Relaxed point defects in Hg3ZnS4 (P-43m)

Each is one defect in a periodic cell, named by the atoms that it adds and removes. Nearby atoms may have rearranged, and its site needn't be the most stable one. Unless it was free, the lattice is the bulk crystal's, which may come from another functional.

One interstitial Zn atom (Hg18S24Zn7, charge +2), relaxed in r2SCAN+rVV10:
49
Lattice="-5.7574 -5.7574 5.7574 -5.7574 5.7574 5.7574 -5.7574 0 -11.5148" pbc="T T T"
S -7.057 1.259 -7.169
Hg -8.593 -2.647 -5.783
Zn -11.5 -0.016 -5.759
Hg -8.634 2.599 -5.776
Zn -5.754 -0.005 -5.711
S -12.8 -1.452 -4.47
S -10.099 -4.455 -4.426
S -4.398 1.376 -4.435
S -7.062 -1.333 -4.338
S -10.184 1.267 -4.328
Hg -11.385 3 -2.996
Hg -2.923 -0.004 -2.883
Hg -11.576 -2.788 -2.751
Hg -8.583 -0.017 -2.801
Hg -5.603 2.789 -2.77
S -4.427 -1.336 -1.357
S -10.108 -1.374 -1.312
S -15.836 -1.336 -1.311
S -12.897 1.295 -1.315
S -7.092 1.365 -1.32
S -10.201 4.318 -1.248
Zn -14.377 -0.004 0.015
Zn -11.42 -0.032 0.034
Zn -5.744 0 0.011
Zn -0.08 -0.023 0.012
Hg -8.557 -2.863 0.05
Hg -8.576 2.846 0.085
S -12.932 -1.352 1.336
S -4.39 1.366 1.336
S -7.06 -1.338 1.38
S -10.127 1.32 1.383
S -7.089 4.444 1.383
Hg -2.915 -0.026 2.822
Hg -5.866 2.787 2.797
Hg -5.79 -2.922 2.9
Hg -8.559 0.009 2.896
Hg -11.459 2.838 2.879
Hg -14.419 -0.026 3.147
S -7.118 -4.442 4.396
S -10.148 -1.304 4.397
S -4.433 -1.334 4.369
S -12.825 1.366 4.436
S -7.078 1.372 4.461
Hg -8.661 -2.908 5.681
Hg -8.691 2.882 5.71
Zn -11.502 -0.005 5.768
S -10.177 1.364 7.103
S -7.146 4.374 7.095
Hg -8.576 -0.023 8.382

One interstitial Zn atom (Hg18S24Zn7, charge +1, atomic moments summing to 0.7 μB), relaxed in r2SCAN+rVV10:
49
Lattice="-5.7574 -5.7574 5.7574 -5.7574 5.7574 5.7574 -5.7574 0 -11.5148" pbc="T T T"
S -7.04 1.258 -7.174
Hg -8.601 -2.663 -5.775
Zn -11.507 -0.013 -5.762
Hg -8.633 2.589 -5.764
Zn -5.755 -0.005 -5.712
S -10.095 -4.49 -4.451
S -4.402 1.382 -4.434
S -7.064 -1.324 -4.332
S -10.207 1.258 -4.315
Hg -11.413 2.984 -2.975
Hg -2.93 -0.01 -2.889
Hg -11.545 -2.807 -2.781
Hg -8.598 -0.018 -2.802
Hg -5.623 2.801 -2.788
S -4.43 -1.327 -1.352
S -10.104 -1.37 -1.297
S -15.851 -1.329 -1.307
S -12.882 1.274 -1.297
S -7.089 1.368 -1.322
S -10.205 4.312 -1.234
Hg -8.556 -2.861 0.05
Zn -14.371 -0.016 0.001
Zn -11.39 -0.015 0.049
Zn -5.748 0.005 0.009
Zn -0.096 -0.016 -0.006
Hg -8.571 2.85 0.082
S -12.915 -1.333 1.328
S -4.397 1.362 1.332
S -7.057 -1.332 1.377
S -10.106 1.333 1.404
S -7.081 4.448 1.387
Hg -2.898 -0.015 2.829
Hg -5.843 2.8 2.809
Hg -5.76 -2.92 2.906
Hg -8.55 -0.004 2.907
Hg -11.482 2.843 2.879
Hg -14.421 -0.048 3.135
S -7.135 -4.434 4.382
S -10.163 -1.304 4.389
S -4.433 -1.321 4.363
S -12.832 1.365 4.44
S -7.078 1.381 4.456
Hg -8.666 -2.902 5.692
Hg -8.691 2.887 5.714
Zn -11.506 -0.002 5.766
S -7.044 -1.454 7.029
S -10.179 1.366 7.092
S -7.15 4.38 7.085
Hg -8.578 -0.039 8.396
